Relaxed structures from a DFT study of PF3 adsorbed on Ir(111) precovered with 2.9 PF3 per nm²

They can include metastable forms and reference structures, such as a clean host or a free molecule. Learned potentials proposed many of the starting structures, and made any amorphous part.

A slab (F12Ir96P4), relaxed in rev-vdW-DF2 with the first 64 atoms held:
112
Lattice="10.9144 0 0 -5.4572 9.4522 0 0 0 27.5" pbc="T T F"
Ir 1.364 0.788 6
Ir 4.093 0.788 6
Ir 6.822 0.788 6
Ir 9.55 0.788 6
Ir 0 3.151 6
Ir 2.729 3.151 6
Ir 5.457 3.151 6
Ir 8.186 3.151 6
Ir -1.364 5.514 6
Ir 1.364 5.514 6
Ir 4.093 5.514 6
Ir 6.822 5.514 6
Ir -2.729 7.877 6
Ir 0 7.877 6
Ir 2.729 7.877 6
Ir 5.457 7.877 6
Ir 0 0 8.228
Ir 2.729 0 8.228
Ir 5.457 0 8.228
Ir 8.186 0 8.228
Ir -1.364 2.363 8.228
Ir 1.364 2.363 8.228
Ir 4.093 2.363 8.228
Ir 6.822 2.363 8.228
Ir -2.729 4.726 8.228
Ir 0 4.726 8.228
Ir 2.729 4.726 8.228
Ir 5.457 4.726 8.228
Ir -4.093 7.089 8.228
Ir -1.364 7.089 8.228
Ir 1.364 7.089 8.228
Ir 4.093 7.089 8.228
Ir 0 1.575 10.456
Ir 2.729 1.575 10.456
Ir 5.457 1.575 10.456
Ir 8.186 1.575 10.456
Ir -1.364 3.938 10.456
Ir 1.364 3.938 10.456
Ir 4.093 3.938 10.456
Ir 6.822 3.938 10.456
Ir -2.729 6.301 10.456
Ir 0 6.301 10.456
Ir 2.729 6.301 10.456
Ir 5.457 6.301 10.456
Ir -4.093 8.665 10.456
Ir -1.364 8.665 10.456
Ir 1.364 8.665 10.456
Ir 4.093 8.665 10.456
Ir 1.364 0.788 12.684
Ir 4.093 0.788 12.684
Ir 6.822 0.788 12.684
Ir 9.55 0.788 12.684
Ir 0 3.151 12.684
Ir 2.729 3.151 12.684
Ir 5.457 3.151 12.684
Ir 8.186 3.151 12.684
Ir -1.364 5.514 12.684
Ir 1.364 5.514 12.684
Ir 4.093 5.514 12.684
Ir 6.822 5.514 12.684
Ir -2.729 7.877 12.684
Ir 0 7.877 12.684
Ir 2.729 7.877 12.684
Ir 5.457 7.877 12.684
Ir 2.735 0.01 14.911
Ir -1.359 2.37 14.908
Ir 1.374 2.357 14.905
Ir 4.089 2.355 14.908
Ir 6.825 2.361 14.893
Ir -2.719 4.721 14.904
Ir -0.006 4.715 14.911
Ir 2.732 4.724 14.893
Ir 5.463 4.737 14.911
Ir -1.361 7.088 14.893
Ir 1.37 7.096 14.908
Ir 4.103 7.083 14.905
Ir 6.818 7.081 14.908
Ir 0.01 9.447 14.905
Ir 2.723 9.441 14.911
Ir -5.454 9.45 14.893
Ir 0.006 1.547 17.065
Ir 5.485 1.584 17.065
Ir 8.191 1.571 17.063
Ir 4.099 3.936 17.063
Ir 6.82 3.915 17.064
Ir 1.384 3.951 17.064
Ir -2.701 6.31 17.065
Ir 0.005 6.297 17.063
Ir 2.735 6.273 17.065
Ir -1.366 8.641 17.064
Ir -4.086 8.662 17.063
Ir 4.112 8.677 17.064
Ir 2.739 1.574 17.302
Ir -1.358 3.93 17.302
Ir 5.467 6.3 17.302
Ir 1.37 8.656 17.302
P 2.791 1.649 19.455
P -1.397 3.848 19.455
P 5.52 6.374 19.455
P 1.332 8.574 19.455
F 4.179 1.686 20.191
F -0.734 2.628 20.192
F 2.132 2.866 20.201
F 8.134 3.81 20.201
F 6.909 6.412 20.191
F 1.994 7.352 20.191
F 4.859 7.59 20.202
F -0.051 8.537 20.202
F 7.463 0.275 20.282
F 2.127 0.49 20.282
F -0.726 5.004 20.282
F 4.857 5.214 20.282

A slab (F12Ir96P4), relaxed in rev-vdW-DF2 with the first 64 atoms held:
112
Lattice="10.9144 0 0 -5.4572 9.4522 0 0 0 27.5" pbc="T T F"
Ir 1.364 0.788 6
Ir 4.093 0.788 6
Ir 6.822 0.788 6
Ir 9.55 0.788 6
Ir 0 3.151 6
Ir 2.729 3.151 6
Ir 5.457 3.151 6
Ir 8.186 3.151 6
Ir -1.364 5.514 6
Ir 1.364 5.514 6
Ir 4.093 5.514 6
Ir 6.822 5.514 6
Ir -2.729 7.877 6
Ir 0 7.877 6
Ir 2.729 7.877 6
Ir 5.457 7.877 6
Ir 0 0 8.228
Ir 2.729 0 8.228
Ir 5.457 0 8.228
Ir 8.186 0 8.228
Ir -1.364 2.363 8.228
Ir 1.364 2.363 8.228
Ir 4.093 2.363 8.228
Ir 6.822 2.363 8.228
Ir -2.729 4.726 8.228
Ir 0 4.726 8.228
Ir 2.729 4.726 8.228
Ir 5.457 4.726 8.228
Ir -4.093 7.089 8.228
Ir -1.364 7.089 8.228
Ir 1.364 7.089 8.228
Ir 4.093 7.089 8.228
Ir 0 1.575 10.456
Ir 2.729 1.575 10.456
Ir 5.457 1.575 10.456
Ir 8.186 1.575 10.456
Ir -1.364 3.938 10.456
Ir 1.364 3.938 10.456
Ir 4.093 3.938 10.456
Ir 6.822 3.938 10.456
Ir -2.729 6.301 10.456
Ir 0 6.301 10.456
Ir 2.729 6.301 10.456
Ir 5.457 6.301 10.456
Ir -4.093 8.665 10.456
Ir -1.364 8.665 10.456
Ir 1.364 8.665 10.456
Ir 4.093 8.665 10.456
Ir 1.364 0.788 12.684
Ir 4.093 0.788 12.684
Ir 6.822 0.788 12.684
Ir 9.55 0.788 12.684
Ir 0 3.151 12.684
Ir 2.729 3.151 12.684
Ir 5.457 3.151 12.684
Ir 8.186 3.151 12.684
Ir -1.364 5.514 12.684
Ir 1.364 5.514 12.684
Ir 4.093 5.514 12.684
Ir 6.822 5.514 12.684
Ir -2.729 7.877 12.684
Ir 0 7.877 12.684
Ir 2.729 7.877 12.684
Ir 5.457 7.877 12.684
Ir 2.733 0.006 14.912
Ir 8.191 0.006 14.912
Ir 1.374 2.358 14.913
Ir 4.09 2.356 14.912
Ir 6.831 2.358 14.913
Ir 9.548 2.356 14.912
Ir -2.722 4.723 14.882
Ir 0.005 4.732 14.912
Ir 2.735 4.723 14.882
Ir 5.462 4.732 14.912
Ir -1.355 7.084 14.913
Ir 1.362 7.082 14.912
Ir 4.102 7.084 14.913
Ir 6.819 7.083 14.912
Ir -5.451 9.449 14.882
Ir 0.006 9.449 14.882
Ir 0.018 1.56 17.066
Ir 5.475 1.56 17.065
Ir -1.365 3.937 17.067
Ir 1.384 3.935 17.065
Ir 4.092 3.936 17.067
Ir 6.841 3.935 17.065
Ir -2.711 6.286 17.066
Ir 2.747 6.286 17.065
Ir -4.094 8.663 17.067
Ir -1.345 8.661 17.065
Ir 1.363 8.662 17.067
Ir 4.113 8.661 17.065
Ir 2.745 1.567 17.307
Ir 8.202 1.567 17.307
Ir 0.016 6.293 17.307
Ir 5.473 6.293 17.307
P 2.747 1.566 19.46
P 8.203 1.566 19.46
P 0.018 6.292 19.46
P 5.475 6.292 19.46
F 2.079 0.369 20.229
F 7.537 0.367 20.228
F 4.119 1.585 20.227
F 9.574 1.587 20.228
F 2.047 2.743 20.231
F 7.5 2.741 20.231
F -0.653 5.096 20.229
F 4.815 5.09 20.228
F 1.39 6.307 20.227
F 6.847 6.319 20.227
F -0.679 7.471 20.232
F 4.767 7.464 20.231

A slab (F12Ir96P4), relaxed in rev-vdW-DF2 with the first 64 atoms held:
112
Lattice="10.9144 0 0 -5.4572 9.4522 0 0 0 27.5" pbc="T T F"
Ir 1.364 0.788 6
Ir 4.093 0.788 6
Ir 6.822 0.788 6
Ir 9.55 0.788 6
Ir 0 3.151 6
Ir 2.729 3.151 6
Ir 5.457 3.151 6
Ir 8.186 3.151 6
Ir -1.364 5.514 6
Ir 1.364 5.514 6
Ir 4.093 5.514 6
Ir 6.822 5.514 6
Ir -2.729 7.877 6
Ir 0 7.877 6
Ir 2.729 7.877 6
Ir 5.457 7.877 6
Ir 0 0 8.228
Ir 2.729 0 8.228
Ir 5.457 0 8.228
Ir 8.186 0 8.228
Ir -1.364 2.363 8.228
Ir 1.364 2.363 8.228
Ir 4.093 2.363 8.228
Ir 6.822 2.363 8.228
Ir -2.729 4.726 8.228
Ir 0 4.726 8.228
Ir 2.729 4.726 8.228
Ir 5.457 4.726 8.228
Ir -4.093 7.089 8.228
Ir -1.364 7.089 8.228
Ir 1.364 7.089 8.228
Ir 4.093 7.089 8.228
Ir 0 1.575 10.456
Ir 2.729 1.575 10.456
Ir 5.457 1.575 10.456
Ir 8.186 1.575 10.456
Ir -1.364 3.938 10.456
Ir 1.364 3.938 10.456
Ir 4.093 3.938 10.456
Ir 6.822 3.938 10.456
Ir -2.729 6.301 10.456
Ir 0 6.301 10.456
Ir 2.729 6.301 10.456
Ir 5.457 6.301 10.456
Ir -4.093 8.665 10.456
Ir -1.364 8.665 10.456
Ir 1.364 8.665 10.456
Ir 4.093 8.665 10.456
Ir 1.364 0.788 12.684
Ir 4.093 0.788 12.684
Ir 6.822 0.788 12.684
Ir 9.55 0.788 12.684
Ir 0 3.151 12.684
Ir 2.729 3.151 12.684
Ir 5.457 3.151 12.684
Ir 8.186 3.151 12.684
Ir -1.364 5.514 12.684
Ir 1.364 5.514 12.684
Ir 4.093 5.514 12.684
Ir 6.822 5.514 12.684
Ir -2.729 7.877 12.684
Ir 0 7.877 12.684
Ir 2.729 7.877 12.684
Ir 5.457 7.877 12.684
Ir -1.358 2.359 14.882
Ir 1.369 2.369 14.912
Ir 4.099 2.359 14.882
Ir 6.826 2.369 14.912
Ir 0.009 4.721 14.913
Ir 2.726 4.719 14.912
Ir 5.466 4.721 14.913
Ir 8.183 4.719 14.912
Ir -4.087 7.085 14.882
Ir -1.36 7.095 14.912
Ir 1.37 7.085 14.882
Ir 4.097 7.095 14.912
Ir -2.72 9.447 14.913
Ir -0.003 9.445 14.912
Ir 2.738 9.447 14.913
Ir 5.454 9.445 14.912
Ir 0.001 1.577 17.067
Ir 2.751 1.567 17.065
Ir 5.458 1.577 17.067
Ir 8.208 1.567 17.065
Ir -1.352 3.924 17.065
Ir 4.105 3.924 17.065
Ir -2.728 6.304 17.067
Ir 0.022 6.294 17.065
Ir 2.729 6.304 17.067
Ir 5.479 6.294 17.065
Ir -4.08 8.65 17.065
Ir 1.377 8.649 17.065
Ir 1.38 3.929 17.307
Ir 6.837 3.929 17.307
Ir -1.349 8.655 17.307
Ir 4.108 8.655 17.307
P 1.381 3.928 19.46
P 6.839 3.928 19.46
P -1.347 8.654 19.46
P 4.11 8.654 19.46
F 4.81 0.381 20.228
F 10.267 0.381 20.228
F 2.055 2.732 20.227
F 7.51 2.731 20.227
F 0.012 3.941 20.231
F 5.469 3.944 20.231
F 2.081 5.107 20.228
F 7.541 5.106 20.228
F -0.674 7.458 20.227
F 4.785 7.458 20.227
F -2.717 8.668 20.231
F 2.741 8.666 20.231

A slab (F12Ir96P4), relaxed in rev-vdW-DF2 with the first 64 atoms held:
112
Lattice="10.9144 0 0 -5.4572 9.4522 0 0 0 27.5" pbc="T T F"
Ir 1.364 0.788 6
Ir 4.093 0.788 6
Ir 6.822 0.788 6
Ir 9.55 0.788 6
Ir 0 3.151 6
Ir 2.729 3.151 6
Ir 5.457 3.151 6
Ir 8.186 3.151 6
Ir -1.364 5.514 6
Ir 1.364 5.514 6
Ir 4.093 5.514 6
Ir 6.822 5.514 6
Ir -2.729 7.877 6
Ir 0 7.877 6
Ir 2.729 7.877 6
Ir 5.457 7.877 6
Ir 0 0 8.228
Ir 2.729 0 8.228
Ir 5.457 0 8.228
Ir 8.186 0 8.228
Ir -1.364 2.363 8.228
Ir 1.364 2.363 8.228
Ir 4.093 2.363 8.228
Ir 6.822 2.363 8.228
Ir -2.729 4.726 8.228
Ir 0 4.726 8.228
Ir 2.729 4.726 8.228
Ir 5.457 4.726 8.228
Ir -4.093 7.089 8.228
Ir -1.364 7.089 8.228
Ir 1.364 7.089 8.228
Ir 4.093 7.089 8.228
Ir 0 1.575 10.456
Ir 2.729 1.575 10.456
Ir 5.457 1.575 10.456
Ir 8.186 1.575 10.456
Ir -1.364 3.938 10.456
Ir 1.364 3.938 10.456
Ir 4.093 3.938 10.456
Ir 6.822 3.938 10.456
Ir -2.729 6.301 10.456
Ir 0 6.301 10.456
Ir 2.729 6.301 10.456
Ir 5.457 6.301 10.456
Ir -4.093 8.665 10.456
Ir -1.364 8.665 10.456
Ir 1.364 8.665 10.456
Ir 4.093 8.665 10.456
Ir 1.364 0.788 12.684
Ir 4.093 0.788 12.684
Ir 6.822 0.788 12.684
Ir 9.55 0.788 12.684
Ir 0 3.151 12.684
Ir 2.729 3.151 12.684
Ir 5.457 3.151 12.684
Ir 8.186 3.151 12.684
Ir -1.364 5.514 12.684
Ir 1.364 5.514 12.684
Ir 4.093 5.514 12.684
Ir 6.822 5.514 12.684
Ir -2.729 7.877 12.684
Ir 0 7.877 12.684
Ir 2.729 7.877 12.684
Ir 5.457 7.877 12.684
Ir 2.733 0.006 14.912
Ir 8.19 0.006 14.912
Ir 1.373 2.358 14.913
Ir 4.09 2.356 14.912
Ir 6.83 2.358 14.913
Ir 9.547 2.356 14.912
Ir -2.723 4.723 14.882
Ir 0.004 4.732 14.912
Ir 2.734 4.723 14.882
Ir 5.461 4.732 14.912
Ir -1.355 7.084 14.913
Ir 1.361 7.082 14.912
Ir 4.102 7.084 14.913
Ir 6.819 7.082 14.912
Ir -5.451 9.449 14.882
Ir 0.006 9.449 14.882
Ir 0.012 1.561 17.065
Ir 5.47 1.561 17.065
Ir -1.364 3.941 17.067
Ir 1.386 3.93 17.065
Ir 4.094 3.941 17.067
Ir 6.844 3.93 17.065
Ir -2.716 6.287 17.065
Ir 2.741 6.287 17.065
Ir -4.092 8.667 17.067
Ir -1.342 8.657 17.065
Ir 1.365 8.667 17.067
Ir 4.115 8.657 17.065
Ir 2.744 1.566 17.307
Ir 8.201 1.566 17.307
Ir 0.015 6.292 17.306
Ir 5.472 6.292 17.306
P 2.746 1.565 19.459
P 8.203 1.565 19.459
P 0.017 6.291 19.459
P 5.474 6.291 19.459
F 3.434 0.377 20.226
F 8.89 0.376 20.226
F 1.377 1.562 20.231
F 6.833 1.563 20.231
F 3.432 2.752 20.228
F 8.89 2.751 20.228
F 0.675 5.087 20.227
F 6.135 5.088 20.226
F -1.352 6.323 20.231
F 4.105 6.32 20.231
F 0.732 7.461 20.228
F 6.187 7.463 20.228

A slab (F9Ir96P3), relaxed in rev-vdW-DF2 with the first 64 atoms held:
108
Lattice="10.9144 0 0 -5.4572 9.4522 0 0 0 27.5" pbc="T T F"
Ir 1.364 0.788 6
Ir 4.093 0.788 6
Ir 6.822 0.788 6
Ir 9.55 0.788 6
Ir 0 3.151 6
Ir 2.729 3.151 6
Ir 5.457 3.151 6
Ir 8.186 3.151 6
Ir -1.364 5.514 6
Ir 1.364 5.514 6
Ir 4.093 5.514 6
Ir 6.822 5.514 6
Ir -2.729 7.877 6
Ir 0 7.877 6
Ir 2.729 7.877 6
Ir 5.457 7.877 6
Ir 0 0 8.228
Ir 2.729 0 8.228
Ir 5.457 0 8.228
Ir 8.186 0 8.228
Ir -1.364 2.363 8.228
Ir 1.364 2.363 8.228
Ir 4.093 2.363 8.228
Ir 6.822 2.363 8.228
Ir -2.729 4.726 8.228
Ir 0 4.726 8.228
Ir 2.729 4.726 8.228
Ir 5.457 4.726 8.228
Ir -4.093 7.089 8.228
Ir -1.364 7.089 8.228
Ir 1.364 7.089 8.228
Ir 4.093 7.089 8.228
Ir 0 1.575 10.456
Ir 2.729 1.575 10.456
Ir 5.457 1.575 10.456
Ir 8.186 1.575 10.456
Ir -1.364 3.938 10.456
Ir 1.364 3.938 10.456
Ir 4.093 3.938 10.456
Ir 6.822 3.938 10.456
Ir -2.729 6.301 10.456
Ir 0 6.301 10.456
Ir 2.729 6.301 10.456
Ir 5.457 6.301 10.456
Ir -4.093 8.665 10.456
Ir -1.364 8.665 10.456
Ir 1.364 8.665 10.456
Ir 4.093 8.665 10.456
Ir 1.364 0.788 12.684
Ir 4.093 0.788 12.684
Ir 6.822 0.788 12.684
Ir 9.55 0.788 12.684
Ir 0 3.151 12.684
Ir 2.729 3.151 12.684
Ir 5.457 3.151 12.684
Ir 8.186 3.151 12.684
Ir -1.364 5.514 12.684
Ir 1.364 5.514 12.684
Ir 4.093 5.514 12.684
Ir 6.822 5.514 12.684
Ir -2.729 7.877 12.684
Ir 0 7.877 12.684
Ir 2.729 7.877 12.684
Ir 5.457 7.877 12.684
Ir 0.005 0.005 14.887
Ir 2.737 0.011 14.914
Ir 8.188 0.008 14.913
Ir 1.374 2.358 14.916
Ir 4.088 2.351 14.914
Ir 6.833 2.351 14.913
Ir 9.548 2.357 14.916
Ir -2.715 4.719 14.887
Ir 0.005 4.731 14.916
Ir 2.727 4.719 14.887
Ir 5.461 4.713 14.897
Ir -4.08 7.093 14.897
Ir -1.35 7.086 14.912
Ir 1.357 7.083 14.913
Ir 4.088 7.092 14.899
Ir 0.006 9.449 14.887
Ir 0.017 1.558 17.068
Ir 5.475 1.562 17.069
Ir -1.368 3.938 17.067
Ir 1.385 3.937 17.068
Ir 4.107 3.954 17.074
Ir 6.823 3.954 17.068
Ir -2.739 6.292 17.073
Ir 2.768 6.293 17.069
Ir 5.473 6.292 17.075
Ir -4.1 8.643 17.069
Ir 4.12 8.636 17.073
Ir -1.347 8.661 17.069
Ir 1.366 8.66 17.071
Ir 2.744 1.568 17.303
Ir 8.201 1.566 17.303
Ir 0.013 6.294 17.303
P 2.746 1.572 19.457
P 8.205 1.562 19.458
P 0.008 6.292 19.457
F 7.564 0.349 20.223
F 2.107 0.362 20.228
F 4.118 1.624 20.223
F 9.578 1.606 20.223
F 2.019 2.735 20.226
F 7.482 2.721 20.232
F -0.651 5.088 20.223
F 1.375 6.325 20.23
F -0.708 7.463 20.224
